Relaxed crystal structures

Ag4Zn3Al2 (P-1), relaxed in BEEF-vdW:
{"group": "P-1", "cell": {"a": 5.011, "b": 5.049, "c": 7.134, "alpha": 82.29, "beta": 75.79, "gamma": 59.51}, "sites": [["Ag", "2i", 0.1393, 0.3068, 0.6587], ["Ag", "2i", 0.3396, 0.3306, 0.0045], ["Zn", "1a", 0, 0, 0], ["Zn", "2i", 0.2055, 0.0073, 0.3329], ["Al", "2i", 0.4466, 0.6546, 0.6704]]}
